Relaxed structures from a DFT study of an N vacancy near the interface of pseudomorphic Al0.25Ga0.75N on GaN(0001)

They can include metastable forms and reference structures, such as a clean host or a free molecule. Learned potentials proposed many of the starting structures, and made any amorphous part.

A reaction's end (Al20Ga140HN159, charge +2), relaxed in r2SCAN:
320
Lattice="12.7344 0 0 0 11.0283 0 0 0 25.7721" pbc="T T T"
N 3.181 1.839 0.673
N 6.366 1.841 0.717
N 9.55 1.84 0.675
N 12.733 1.842 0.72
N 1.588 4.595 0.72
N 4.775 4.595 0.718
N 7.956 4.595 0.72
N 11.143 4.595 0.722
N 3.181 7.355 0.718
N 6.366 7.352 0.672
N 9.55 7.354 0.72
N 12.733 7.353 0.675
N 1.591 10.11 0.718
N 4.772 10.109 0.716
N 7.96 10.109 0.717
N 11.14 10.11 0.72
Ga 1.595 0.923 1.339
Ga 4.768 0.923 1.337
Ga 7.962 0.923 1.337
Ga 11.136 0.923 1.34
Ga 3.181 3.671 1.339
Ga 6.365 3.677 1.349
Ga 9.549 3.671 1.341
Ga 1.585 6.437 1.34
Ga 4.778 6.437 1.337
Ga 7.952 6.437 1.338
Ga 11.146 6.437 1.341
Ga -0.001 9.185 1.339
Ga 3.182 9.191 1.349
Ga 6.365 9.185 1.336
Ga 9.549 9.191 1.349
Ga 12.732 3.677 1.353
N 1.59 0.923 3.3
N 4.769 0.922 3.297
N 7.959 0.922 3.298
N 11.139 0.923 3.302
N 3.179 3.675 3.3
N 6.364 3.678 3.306
N 9.549 3.676 3.305
N 12.73 3.679 3.313
N 1.587 6.435 3.302
N 4.774 6.435 3.297
N 7.955 6.435 3.3
N 11.143 6.435 3.305
N 3.18 9.191 3.305
N 6.364 9.189 3.295
N 9.549 9.191 3.306
N 12.733 9.189 3.301
Ga 3.181 1.84 3.931
Ga 6.363 1.838 3.923
Ga 9.548 1.838 3.931
Ga 12.733 1.839 3.929
Ga 1.59 4.596 3.929
Ga 4.77 4.597 3.926
Ga 7.955 4.597 3.926
Ga 11.139 4.597 3.931
Ga -0.001 7.354 3.932
Ga 3.182 7.353 3.926
Ga 6.363 7.354 3.927
Ga 9.548 7.353 3.926
Ga 1.59 10.112 3.926
Ga 4.774 10.111 3.924
Ga 7.954 10.11 3.922
Ga 11.141 10.111 3.925
N 3.18 1.841 5.894
N 6.362 1.838 5.885
N 9.548 1.838 5.898
N 12.732 1.844 5.899
N 1.585 4.595 5.899
N 4.768 4.597 5.89
N 7.954 4.596 5.894
N 11.137 4.598 5.909
N -0.001 7.354 5.899
N 3.18 7.353 5.889
N 6.364 7.353 5.888
N 9.549 7.354 5.894
N 1.591 10.115 5.89
N 4.773 10.11 5.886
N 7.954 10.109 5.885
N 11.141 10.113 5.889
Ga 1.591 0.922 6.517
Ga 4.772 0.918 6.512
Ga 7.949 0.916 6.507
Ga 11.143 0.919 6.514
Ga 3.18 3.677 6.517
Ga 6.357 3.674 6.509
Ga 9.539 3.674 6.508
Ga 12.733 3.678 6.517
Ga 1.594 6.434 6.515
Ga 4.772 6.435 6.512
Ga 7.952 6.436 6.51
Ga 11.139 6.443 6.509
Ga 0 9.199 6.509
Ga 3.183 9.192 6.512
Ga 6.362 9.191 6.511
Ga 9.547 9.197 6.509
N 1.585 0.929 8.486
N 4.771 0.918 8.476
N 7.949 0.916 8.47
N 11.146 0.921 8.484
N 3.172 3.679 8.486
N 6.357 3.674 8.476
N 9.54 3.673 8.501
N 12.716 3.687 8.519
N 1.595 6.43 8.485
N 4.774 6.433 8.476
N 7.956 6.435 8.476
N 11.141 6.441 8.502
N 0.001 9.199 8.473
N 3.182 9.192 8.478
N 6.363 9.188 8.473
N 9.55 9.197 8.476
Ga 11.118 4.607 9.024
Ga 3.186 1.838 9.103
Ga 6.36 1.834 9.102
Ga 9.541 1.814 9.083
Ga 12.732 1.837 9.113
Ga 1.592 4.6 9.114
Ga 4.768 4.599 9.1
Ga 7.935 4.602 9.091
Ga 0.018 7.369 9.085
Ga 3.19 7.356 9.104
Ga 6.361 7.355 9.102
Ga 9.534 7.365 9.092
Ga 1.596 10.115 9.1
Ga 4.775 10.11 9.104
Ga 7.948 10.107 9.097
Ga 11.144 10.108 9.102
N 9.539 1.781 11.045
N 0.045 7.388 11.047
N 0.006 1.833 11.098
N 3.19 1.84 11.064
N 6.366 1.833 11.066
N 1.599 4.595 11.098
N 4.77 4.601 11.064
N 7.943 4.596 11.058
N 3.192 7.349 11.068
N 6.374 7.344 11.061
N 9.545 7.361 11.059
N 1.605 10.119 11.064
N 4.782 10.107 11.066
N 7.947 10.096 11.06
N 11.15 10.107 11.068
N 11.178 4.579 11.188
Ga 1.619 0.911 11.702
Ga 4.776 0.911 11.705
Ga 7.93 0.884 11.706
Ga 11.142 0.905 11.706
Ga 9.395 3.547 11.681
Ga 3.206 3.668 11.702
Ga 6.34 3.669 11.692
Ga 1.612 6.444 11.706
Ga 4.783 6.435 11.705
Ga 7.956 6.434 11.709
Ga 11.18 6.621 11.681
Ga 0.024 9.224 11.706
Ga 3.194 9.19 11.692
Ga 6.361 9.177 11.706
Ga 9.54 9.211 11.692
Ga 0.09 3.626 11.769
H 10.869 4.735 12.154
N 9.569 3.635 13.639
N 6.371 3.671 13.638
N 11.189 6.437 13.641
N 3.182 9.19 13.64
N 9.559 9.189 13.638
N 1.624 0.947 13.663
N 4.746 0.935 13.664
N 7.996 0.934 13.662
N 11.119 0.947 13.662
N 3.179 3.635 13.663
N 1.557 6.441 13.663
N 4.809 6.449 13.665
N 7.935 6.447 13.664
N 0.004 9.152 13.663
N 6.37 9.152 13.665
Ga 0.007 1.796 14.295
Al 3.195 1.833 14.282
Ga 6.368 1.831 14.292
Al 9.549 1.825 14.283
Ga 1.638 4.615 14.297
Ga 4.787 4.601 14.296
Ga 7.947 4.601 14.295
Ga 11.113 4.612 14.338
Al 0.012 7.357 14.284
Ga 3.2 7.358 14.294
Al 6.369 7.354 14.277
Ga 9.54 7.358 14.294
Ga 1.598 10.1 14.297
Ga 4.78 10.107 14.291
Ga 7.957 10.105 14.293
Ga 11.147 10.098 14.295
N 3.188 1.836 16.164
N 9.552 1.838 16.162
N 0.002 1.885 16.22
N 6.37 1.872 16.239
N 1.553 4.571 16.221
N 4.807 4.576 16.239
N 7.934 4.574 16.236
N 11.181 4.573 16.237
N 6.371 7.349 16.164
N 0.001 7.353 16.163
N 3.184 7.385 16.239
N 9.557 7.385 16.236
N 1.624 10.093 16.24
N 4.747 10.088 16.239
N 7.993 10.089 16.239
N 11.115 10.094 16.238
Ga 1.611 0.921 16.857
Ga 4.775 0.917 16.858
Ga 7.962 0.917 16.858
Ga 11.13 0.921 16.858
Al 0.007 3.673 16.858
Ga 3.194 3.66 16.857
Al 6.368 3.672 16.852
Ga 9.538 3.656 16.867
Ga 1.587 6.445 16.858
Ga 4.786 6.437 16.859
Ga 7.953 6.437 16.86
Ga 11.153 6.454 16.867
Ga 0.003 9.187 16.861
Al 3.188 9.19 16.852
Ga 6.369 9.18 16.857
Al 9.552 9.191 16.852
N 0.001 3.676 18.732
N 6.369 3.676 18.734
N 3.184 9.19 18.735
N 9.554 9.189 18.734
N 1.623 0.94 18.799
N 4.743 0.938 18.804
N 7.995 0.938 18.803
N 11.114 0.939 18.799
N 3.182 3.639 18.799
N 9.554 3.638 18.803
N 1.559 6.448 18.799
N 11.177 6.449 18.803
N 4.81 6.452 18.804
N 7.929 6.451 18.803
N 0.001 9.15 18.804
N 6.369 9.151 18.804
Ga 0.002 1.844 19.424
Al 3.185 1.838 19.416
Ga 6.369 1.844 19.421
Al 9.552 1.836 19.419
Ga 1.588 4.591 19.424
Ga 4.783 4.592 19.42
Ga 7.952 4.592 19.423
Ga 11.15 4.59 19.425
Al 0.003 7.352 19.419
Ga 3.186 7.359 19.42
Al 6.369 7.352 19.418
Ga 9.55 7.36 19.423
Ga 1.6 10.105 19.421
Ga 4.771 10.105 19.42
Ga 7.966 10.104 19.421
Ga 11.138 10.104 19.421
N 3.183 1.838 21.298
N 9.553 1.838 21.3
N 0.001 7.352 21.3
N 6.368 7.351 21.3
N 0 1.877 21.37
N 6.368 1.876 21.37
N 1.559 4.576 21.37
N 4.808 4.575 21.369
N 7.927 4.575 21.37
N 11.176 4.576 21.371
N 3.183 7.389 21.369
N 9.552 7.39 21.371
N 1.625 10.091 21.369
N 4.743 10.09 21.369
N 7.993 10.09 21.37
N 11.111 10.091 21.369
Ga 1.599 0.923 21.982
Ga 4.769 0.923 21.98
Ga 7.966 0.923 21.981
Ga 11.136 0.923 21.983
Al 0 3.676 21.984
Ga 3.184 3.668 21.982
Al 6.367 3.676 21.981
Ga 9.551 3.668 21.983
Ga 1.586 6.437 21.983
Ga 4.782 6.437 21.981
Ga 7.953 6.437 21.982
Ga 11.15 6.437 21.984
Ga 0 9.183 21.982
Al 3.184 9.19 21.98
Ga 6.367 9.182 21.981
Al 9.551 9.191 21.982
N 1.625 0.94 23.934
N 4.74 0.94 23.932
N 7.994 0.94 23.933
N 11.108 0.94 23.935
N 3.182 3.636 23.933
N 9.551 3.636 23.935
N -0.001 3.677 23.872
N 6.367 3.677 23.87
N 1.556 6.453 23.934
N 4.809 6.454 23.933
N 7.924 6.453 23.934
N 11.177 6.453 23.935
N -0.001 9.15 23.934
N 3.182 9.19 23.869
N 6.367 9.15 23.933
N 9.551 9.19 23.871
Ga -0.001 1.843 24.539
Al 3.183 1.839 24.546
Ga 6.366 1.843 24.537
Al 9.55 1.839 24.547
Ga 1.587 4.593 24.539
Ga 4.778 4.593 24.537
Ga 7.954 4.593 24.538
Ga 11.146 4.593 24.54
Al -0.001 7.353 24.548
Ga 3.183 7.357 24.537
Al 6.367 7.352 24.545
Ga 9.55 7.357 24.539
Ga 1.595 10.107 24.538
Ga 4.771 10.107 24.536
Ga 7.962 10.107 24.537
Ga 11.138 10.107 24.539

A reaction's end (Al20Ga140HN159, charge +2), relaxed in r2SCAN:
320
Lattice="12.7344 0 0 0 11.0283 0 0 0 25.7721" pbc="T T T"
N -0.001 1.839 0.722
N 3.181 1.838 0.674
N 6.366 1.839 0.717
N 9.551 1.838 0.674
N 1.588 4.593 0.721
N 4.775 4.593 0.717
N 7.957 4.593 0.718
N 11.144 4.593 0.72
N 3.182 7.353 0.718
N 6.366 7.351 0.671
N 9.551 7.353 0.718
N 12.733 7.352 0.675
N 1.592 10.108 0.72
N 4.772 10.108 0.718
N 7.96 10.108 0.717
N 11.14 10.108 0.721
Ga 1.596 0.921 1.341
Ga 4.769 0.921 1.337
Ga 7.963 0.921 1.337
Ga 11.136 0.921 1.341
Ga 3.182 3.67 1.339
Ga 6.366 3.676 1.348
Ga 9.55 3.67 1.339
Ga 1.585 6.435 1.339
Ga 4.779 6.435 1.337
Ga 7.953 6.435 1.337
Ga 11.146 6.435 1.339
Ga 3.182 9.189 1.349
Ga 6.366 9.183 1.335
Ga 9.55 9.189 1.349
Ga 12.733 9.183 1.34
Ga -0.001 3.675 1.353
N 1.591 0.919 3.305
N 4.771 0.919 3.298
N 7.961 0.919 3.298
N 11.14 0.919 3.305
N -0.001 3.673 3.313
N 3.181 3.673 3.301
N 6.366 3.676 3.304
N 9.55 3.673 3.301
N 1.588 6.431 3.301
N 4.776 6.433 3.297
N 7.956 6.433 3.297
N 11.144 6.431 3.301
N 3.181 9.188 3.306
N 6.366 9.186 3.294
N 9.55 9.188 3.306
N 12.733 9.186 3.302
Ga -0.001 1.835 3.931
Ga 3.184 1.837 3.93
Ga 6.366 1.837 3.922
Ga 9.548 1.837 3.93
Ga 1.591 4.594 3.929
Ga 4.774 4.595 3.925
Ga 7.958 4.595 3.925
Ga 11.14 4.594 3.929
Ga 3.183 7.348 3.925
Ga 9.549 7.348 3.925
Ga 12.733 7.349 3.931
Ga 6.366 7.351 3.927
Ga 1.591 10.107 3.926
Ga 4.776 10.107 3.922
Ga 7.956 10.107 3.922
Ga 11.141 10.107 3.926
N -0.001 1.834 5.909
N 3.183 1.837 5.897
N 6.366 1.837 5.884
N 9.549 1.837 5.897
N 1.588 4.592 5.899
N 4.773 4.593 5.888
N 7.959 4.593 5.888
N 11.144 4.592 5.899
N 3.182 7.347 5.89
N 6.366 7.35 5.887
N 9.551 7.347 5.89
N 12.733 7.348 5.895
N 1.591 10.107 5.894
N 4.776 10.106 5.884
N 7.957 10.106 5.884
N 11.14 10.107 5.894
Ga 1.598 0.912 6.507
Ga 4.78 0.914 6.506
Ga 7.952 0.914 6.506
Ga 11.134 0.912 6.507
Ga -0.001 3.678 6.514
Ga 3.185 3.679 6.514
Ga 6.366 3.675 6.511
Ga 9.547 3.679 6.514
Ga 1.592 6.432 6.518
Ga 4.776 6.431 6.512
Ga 7.956 6.431 6.512
Ga 11.14 6.432 6.518
Ga 3.188 9.185 6.509
Ga 6.366 9.187 6.511
Ga 9.544 9.185 6.509
Ga 12.733 9.186 6.511
N 1.596 0.914 8.501
N 4.778 0.914 8.469
N 7.954 0.914 8.469
N 11.136 0.914 8.501
N -0.001 3.661 8.517
N 3.181 3.681 8.484
N 6.366 3.675 8.477
N 9.551 3.681 8.484
N 1.589 6.426 8.487
N 4.776 6.432 8.475
N 7.956 6.432 8.475
N 11.143 6.426 8.487
N 3.186 9.185 8.476
N 6.366 9.189 8.473
N 9.545 9.185 8.476
N 12.733 9.186 8.477
Ga -0.001 1.817 9.01
Ga 3.206 1.845 9.085
Ga 6.366 1.837 9.097
Ga 9.526 1.845 9.085
Ga 1.597 4.596 9.112
Ga 4.78 4.6 9.104
Ga 7.952 4.6 9.104
Ga 11.135 4.596 9.112
Ga 3.188 7.346 9.101
Ga 9.543 7.346 9.101
Ga 12.733 7.349 9.104
Ga 6.366 7.353 9.102
Ga 1.596 10.088 9.093
Ga 4.78 10.107 9.101
Ga 7.952 10.107 9.101
Ga 11.136 10.088 9.093
N 3.228 1.858 11.046
N 9.504 1.858 11.046
N 6.366 1.846 11.059
N 1.595 4.608 11.096
N 4.774 4.602 11.067
N 7.958 4.602 11.067
N 11.136 4.608 11.096
N 3.189 7.347 11.065
N 9.543 7.347 11.065
N 6.366 7.355 11.061
N 12.733 7.362 11.066
N 1.597 10.096 11.059
N 4.779 10.114 11.065
N 7.954 10.114 11.065
N 11.135 10.096 11.059
N -0.001 1.877 11.195
Ga 1.764 0.855 11.68
Ga 4.807 0.917 11.706
Ga 7.925 0.917 11.706
Ga 10.968 0.855 11.68
Ga 3.2 3.686 11.706
Ga 6.366 3.681 11.692
Ga 9.532 3.686 11.706
Ga 4.784 6.436 11.705
Ga 7.949 6.436 11.705
Ga 1.597 6.462 11.702
Ga 11.135 6.462 11.702
Ga 3.205 9.174 11.692
Ga 6.366 9.186 11.705
Ga 9.527 9.174 11.692
Ga 12.733 9.193 11.71
Ga -0.001 3.789 11.76
H -0.001 1.583 12.179
N 1.615 0.956 13.642
N 11.117 0.956 13.642
N 6.366 3.677 13.64
N 3.179 9.196 13.639
N 9.553 9.196 13.639
N 4.74 0.941 13.662
N 7.992 0.941 13.662
N 3.171 3.642 13.662
N 9.562 3.642 13.662
N 1.552 6.45 13.662
N 4.804 6.455 13.665
N 7.929 6.454 13.665
N 11.18 6.45 13.662
N 6.366 9.159 13.664
N 12.733 9.161 13.664
Ga -0.001 1.802 14.345
Al 3.193 1.844 14.284
Ga 6.366 1.842 14.295
Al 9.539 1.844 14.284
Ga 1.627 4.623 14.294
Ga 4.785 4.607 14.294
Ga 7.947 4.607 14.294
Ga 11.105 4.623 14.294
Ga 3.194 7.36 14.295
Al 6.366 7.359 14.277
Ga 9.538 7.36 14.295
Al 12.733 7.36 14.282
Ga 1.592 10.099 14.296
Ga 4.778 10.112 14.292
Ga 7.954 10.112 14.292
Ga 11.14 10.099 14.296
N 3.181 1.84 16.163
N 9.551 1.84 16.163
N -0.001 1.883 16.242
N 6.366 1.876 16.24
N 1.55 4.575 16.22
N 4.803 4.579 16.238
N 7.929 4.579 16.238
N 11.183 4.575 16.22
N 3.18 7.39 16.239
N 6.366 7.354 16.165
N 9.552 7.39 16.239
N 12.733 7.36 16.163
N 1.621 10.099 16.237
N 4.743 10.093 16.239
N 7.989 10.094 16.239
N 11.111 10.099 16.238
Ga 1.615 0.92 16.869
Ga 4.773 0.921 16.859
Ga 7.96 0.921 16.859
Ga 11.117 0.92 16.869
Al -0.001 3.686 16.859
Ga 3.189 3.666 16.857
Al 6.366 3.677 16.852
Ga 9.543 3.666 16.857
Ga 1.582 6.45 16.857
Ga 4.783 6.441 16.859
Ga 7.949 6.441 16.859
Ga 11.15 6.45 16.857
Al 3.185 9.193 16.852
Ga 6.366 9.184 16.857
Al 9.546 9.193 16.852
Ga 12.733 9.189 16.862
N -0.001 3.679 18.732
N 6.366 3.678 18.735
N 3.18 9.193 18.734
N 9.551 9.193 18.734
N 1.622 0.941 18.805
N 4.74 0.941 18.804
N 7.992 0.941 18.804
N 11.11 0.941 18.805
N 3.179 3.641 18.799
N 9.553 3.641 18.799
N 1.557 6.451 18.799
N 4.807 6.455 18.804
N 7.925 6.454 18.804
N 11.175 6.451 18.799
N 6.366 9.155 18.804
N 12.733 9.154 18.804
Ga -0.001 1.848 19.426
Al 3.184 1.841 19.42
Ga 6.366 1.847 19.421
Al 9.548 1.841 19.42
Ga 1.585 4.594 19.424
Ga 4.781 4.595 19.42
Ga 7.951 4.595 19.42
Ga 11.147 4.594 19.424
Ga 3.183 7.361 19.42
Al 6.366 7.355 19.418
Ga 9.549 7.361 19.42
Al 12.733 7.353 19.417
Ga 1.597 10.105 19.424
Ga 4.768 10.107 19.421
Ga 7.964 10.107 19.421
Ga 11.135 10.105 19.424
N 3.182 1.84 21.3
N 9.551 1.84 21.3
N 6.366 7.353 21.3
N 12.733 7.353 21.299
N -0.001 1.878 21.372
N 6.366 1.877 21.37
N 1.557 4.577 21.37
N 4.806 4.577 21.369
N 7.926 4.577 21.369
N 11.175 4.577 21.37
N 3.182 7.391 21.369
N 9.551 7.391 21.369
N 1.623 10.092 21.371
N 4.741 10.091 21.37
N 7.991 10.092 21.37
N 11.109 10.092 21.371
Ga 1.598 0.924 21.984
Ga 4.768 0.924 21.981
Ga 7.965 0.924 21.981
Ga 11.134 0.924 21.984
Al -0.001 3.678 21.984
Ga 3.183 3.67 21.983
Al 6.366 3.677 21.98
Ga 9.549 3.67 21.983
Ga 1.584 6.439 21.983
Ga 4.781 6.438 21.98
Ga 7.951 6.438 21.98
Ga 11.149 6.439 21.983
Al 3.183 9.191 21.982
Ga 6.366 9.183 21.981
Al 9.55 9.191 21.982
Ga 12.733 9.183 21.983
N 1.625 0.94 23.935
N 4.739 0.94 23.933
N 7.993 0.94 23.933
N 11.107 0.94 23.935
N 3.181 3.636 23.934
N 9.55 3.636 23.934
N -0.001 3.676 23.872
N 6.366 3.677 23.87
N 1.555 6.452 23.934
N 4.808 6.454 23.932
N 7.924 6.453 23.932
N 11.176 6.454 23.934
N 3.181 9.19 23.871
N 6.366 9.151 23.933
N 9.55 9.19 23.871
N 12.733 9.15 23.935
Ga -0.001 1.843 24.54
Al 3.182 1.838 24.547
Ga 6.366 1.843 24.537
Al 9.55 1.838 24.547
Ga 1.587 4.593 24.54
Ga 4.778 4.593 24.537
Ga 7.954 4.593 24.537
Ga 11.146 4.593 24.54
Ga 3.182 7.357 24.537
Al 6.366 7.352 24.544
Ga 9.55 7.357 24.537
Al 12.733 7.352 24.548
Ga 1.595 10.107 24.539
Ga 4.77 10.107 24.537
Ga 7.962 10.107 24.537
Ga 11.137 10.107 24.539

A reaction's end (Al20Ga140HN159, charge +2), relaxed in r2SCAN:
320
Lattice="12.7344 0 0 0 11.0283 0 0 0 25.7721" pbc="T T T"
N -0.001 1.841 0.72
N 3.183 1.838 0.674
N 6.367 1.84 0.717
N 9.55 1.839 0.672
N 1.589 4.594 0.721
N 4.776 4.594 0.719
N 7.957 4.594 0.717
N 11.143 4.594 0.72
N -0.001 7.352 0.674
N 3.183 7.354 0.719
N 6.367 7.353 0.672
N 9.55 7.354 0.718
N 1.592 10.109 0.721
N 4.773 10.108 0.718
N 7.96 10.109 0.715
N 11.14 10.109 0.718
Ga 1.596 0.923 1.34
Ga 4.77 0.922 1.338
Ga 7.963 0.922 1.337
Ga 11.136 0.922 1.34
Ga 3.183 3.67 1.34
Ga 6.367 3.676 1.35
Ga 9.55 3.67 1.339
Ga 1.586 6.436 1.34
Ga 4.78 6.436 1.339
Ga 7.953 6.436 1.338
Ga 11.146 6.436 1.34
Ga 6.367 9.185 1.337
Ga 9.549 9.191 1.349
Ga 12.732 9.184 1.339
Ga -0.001 3.676 1.353
Ga 3.183 9.19 1.35
N 1.592 0.921 3.299
N 4.772 0.92 3.296
N 7.96 0.919 3.295
N 11.139 0.92 3.298
N 3.182 3.674 3.3
N 6.366 3.676 3.303
N 9.55 3.674 3.298
N 12.733 3.676 3.309
N 1.588 6.433 3.3
N 4.776 6.434 3.297
N 7.956 6.434 3.295
N 11.143 6.434 3.299
N 3.183 9.19 3.303
N 6.367 9.188 3.294
N 9.549 9.19 3.302
N 12.732 9.188 3.297
Ga 3.184 1.838 3.928
Ga 6.367 1.837 3.923
Ga 9.548 1.837 3.927
Ga 12.732 1.837 3.926
Ga 1.592 4.595 3.927
Ga 4.774 4.595 3.924
Ga 7.958 4.596 3.923
Ga 11.14 4.595 3.926
Ga 3.183 7.351 3.924
Ga 6.367 7.353 3.926
Ga 9.547 7.352 3.923
Ga 12.733 7.352 3.928
Ga 1.59 10.109 3.921
Ga 4.776 10.109 3.922
Ga 7.956 10.11 3.924
Ga 11.14 10.109 3.923
N 3.184 1.837 5.89
N 6.367 1.837 5.883
N 9.547 1.837 5.888
N 12.732 1.838 5.893
N 1.591 4.595 5.896
N 4.774 4.594 5.887
N 7.957 4.596 5.884
N 11.14 4.594 5.893
N 3.182 7.352 5.887
N 6.367 7.352 5.885
N 9.547 7.353 5.885
N 12.733 7.352 5.891
N 1.59 10.108 5.883
N 4.776 10.108 5.883
N 7.957 10.109 5.885
N 11.139 10.109 5.885
Ga 1.592 0.914 6.502
Ga 4.779 0.915 6.506
Ga 7.955 0.917 6.511
Ga 11.136 0.916 6.506
Ga 3.186 3.674 6.507
Ga 6.368 3.673 6.506
Ga 9.543 3.674 6.506
Ga 12.732 3.675 6.508
Ga 1.591 6.436 6.507
Ga 4.777 6.434 6.505
Ga 7.956 6.433 6.51
Ga 11.136 6.437 6.503
Ga 3.184 9.192 6.505
Ga 6.366 9.19 6.511
Ga 9.546 9.19 6.51
Ga 12.732 9.194 6.505
N 1.591 0.912 8.469
N 4.779 0.915 8.468
N 7.956 0.918 8.474
N 11.135 0.916 8.473
N 3.185 3.673 8.484
N 6.369 3.672 8.472
N 9.543 3.673 8.474
N 12.732 3.676 8.499
N 1.59 6.436 8.484
N 4.777 6.434 8.467
N 7.955 6.431 8.474
N 11.134 6.437 8.47
N 3.183 9.193 8.471
N 6.366 9.189 8.473
N 9.546 9.19 8.476
N 12.73 9.195 8.469
Ga 3.189 1.822 9.08
Ga 6.366 1.835 9.1
Ga 9.542 1.835 9.095
Ga 12.732 1.815 9.066
Ga 1.602 4.601 9.065
Ga 4.787 4.601 9.084
Ga 7.953 4.597 9.098
Ga 11.121 4.605 9.067
Ga 3.195 7.359 9.084
Ga 6.367 7.354 9.098
Ga 9.539 7.355 9.098
Ga 12.722 7.361 9.079
Ga 1.591 10.102 9.096
Ga 4.779 10.108 9.099
Ga 7.953 10.11 9.101
Ga 11.137 10.106 9.097
N 3.187 1.814 11.04
N 4.79 4.602 11.048
N 3.196 7.359 11.048
N 12.715 7.365 11.041
N 6.365 1.835 11.065
N 9.548 1.839 11.061
N 12.732 1.816 11.062
N 1.606 4.602 11.114
N 7.96 4.597 11.066
N 11.123 4.604 11.064
N 6.364 7.35 11.059
N 9.544 7.35 11.065
N 1.586 10.105 11.063
N 4.778 10.106 11.064
N 7.952 10.111 11.065
N 11.139 10.112 11.065
Ga 12.696 3.654 11.492
Ga 3.254 3.632 11.636
Ga 1.589 6.513 11.637
Ga 1.605 0.905 11.685
Ga 4.784 0.906 11.7
Ga 7.953 0.915 11.699
Ga 11.123 0.91 11.687
Ga 6.372 3.671 11.687
Ga 9.531 3.668 11.688
Ga 4.779 6.435 11.696
Ga 7.95 6.436 11.698
Ga 11.133 6.452 11.685
Ga 3.189 9.195 11.687
Ga 6.366 9.185 11.7
Ga 9.54 9.192 11.683
Ga 12.726 9.198 11.697
N 3.131 3.626 13.618
N 6.34 3.673 13.64
Ga 1.367 4.46 13.559
N 1.523 6.407 13.62
N 3.172 9.162 13.639
N 9.547 9.198 13.635
N 1.625 0.928 13.653
N 4.731 0.932 13.663
N 7.991 0.942 13.662
N 11.121 0.956 13.657
N 9.561 3.641 13.657
N 4.79 6.441 13.659
N 7.919 6.45 13.662
N 11.167 6.456 13.654
N 12.73 9.143 13.662
N 6.361 9.152 13.663
Ga 0.016 1.707 14.325
Al 3.181 1.837 14.275
Ga 6.359 1.832 14.286
Al 9.543 1.836 14.278
Ga 4.735 4.596 14.282
Ga 7.921 4.602 14.286
Ga 11.022 4.678 14.327
Ga 3.166 7.313 14.283
Al 12.732 7.342 14.275
Al 6.353 7.351 14.271
Ga 9.52 7.372 14.288
Ga 1.596 10.075 14.289
Ga 4.767 10.097 14.284
Ga 7.947 10.113 14.285
Ga 11.137 10.09 14.288
H 1.81 4.726 15.454
N 3.185 1.843 16.164
N 9.551 1.84 16.162
N 0.005 1.887 16.227
N 6.366 1.873 16.236
N 4.797 4.572 16.234
N 7.93 4.577 16.233
N 11.185 4.577 16.227
N 6.36 7.347 16.162
N 0.004 7.354 16.165
N 3.172 7.383 16.235
N 9.552 7.387 16.235
N 1.621 10.096 16.237
N 4.742 10.088 16.235
N 7.987 10.09 16.236
N 11.111 10.097 16.234
N 1.587 4.594 16.433
Al 6.368 3.674 16.846
Al 3.187 9.191 16.848
Al 9.545 9.193 16.849
Ga 1.619 0.918 16.869
Ga 4.776 0.913 16.855
Ga 7.958 0.918 16.855
Ga 11.119 0.919 16.863
Ga 3.243 3.633 16.925
Ga 9.534 3.659 16.862
Al 12.715 3.667 16.875
Ga 4.778 6.435 16.859
Ga 7.947 6.439 16.855
Ga 1.584 6.507 16.927
Ga 11.151 6.46 16.869
Ga 6.365 9.179 16.852
Ga 12.73 9.193 16.86
N 0 3.677 18.742
N 6.367 3.678 18.731
N 3.182 9.19 18.733
N 9.552 9.192 18.732
N 1.625 0.941 18.807
N 4.742 0.937 18.803
N 7.994 0.94 18.801
N 11.114 0.943 18.801
N 3.194 3.632 18.846
N 9.555 3.642 18.8
N 1.557 6.466 18.848
N 4.806 6.452 18.806
N 7.926 6.453 18.801
N 11.178 6.453 18.806
N 6.367 9.152 18.801
N 12.732 9.154 18.805
Ga 0.001 1.844 19.433
Al 3.189 1.829 19.439
Ga 6.368 1.846 19.42
Al 9.55 1.839 19.419
Ga 1.589 4.594 19.441
Ga 4.794 4.596 19.44
Ga 7.952 4.594 19.421
Ga 11.147 4.595 19.432
Ga 3.193 7.368 19.441
Al 6.367 7.354 19.417
Ga 9.546 7.362 19.422
Al 12.728 7.361 19.44
Ga 1.599 10.103 19.425
Ga 4.771 10.105 19.421
Ga 7.963 10.107 19.419
Ga 11.134 10.107 19.424
N 3.184 1.834 21.314
N 9.552 1.84 21.298
N 6.367 7.352 21.299
N 12.73 7.356 21.314
N 0.001 1.877 21.375
N 6.367 1.877 21.369
N 1.559 4.577 21.381
N 4.811 4.579 21.382
N 7.927 4.576 21.368
N 11.176 4.578 21.374
N 3.186 7.393 21.383
N 9.55 7.391 21.369
N 1.624 10.091 21.372
N 4.742 10.09 21.37
N 7.992 10.091 21.367
N 11.109 10.093 21.37
Ga 1.598 0.921 21.991
Ga 4.772 0.921 21.987
Ga 7.966 0.923 21.981
Ga 11.134 0.924 21.986
Al -0.001 3.677 21.99
Ga 3.186 3.667 21.99
Al 6.37 3.676 21.986
Ga 9.55 3.669 21.985
Ga 1.584 6.441 21.99
Ga 4.786 6.44 21.991
Ga 7.951 6.438 21.982
Ga 11.146 6.439 21.99
Al 3.185 9.193 21.988
Ga 6.368 9.182 21.981
Al 9.549 9.192 21.982
Ga 12.732 9.187 21.99
N 1.625 0.94 23.939
N 4.742 0.939 23.936
N 7.994 0.94 23.931
N 11.107 0.94 23.934
N 3.183 3.636 23.938
N 9.55 3.636 23.934
N -0.001 3.676 23.875
N 6.368 3.676 23.873
N 1.556 6.454 23.938
N 4.81 6.454 23.939
N 7.924 6.454 23.932
N 11.176 6.453 23.938
N -0.001 9.152 23.938
N 3.183 9.192 23.874
N 6.367 9.15 23.932
N 9.55 9.191 23.869
Ga -0.001 1.843 24.543
Al 3.184 1.838 24.55
Ga 6.368 1.843 24.54
Al 9.55 1.839 24.548
Ga 1.588 4.593 24.543
Ga 4.78 4.593 24.541
Ga 7.955 4.594 24.54
Ga 11.145 4.593 24.543
Ga 3.184 7.358 24.542
Al 6.368 7.353 24.548
Ga 9.549 7.358 24.54
Ga 1.595 10.108 24.544
Ga 4.772 10.107 24.54
Ga 7.963 10.108 24.537
Ga 11.137 10.108 24.541
Al -0.001 7.353 24.55
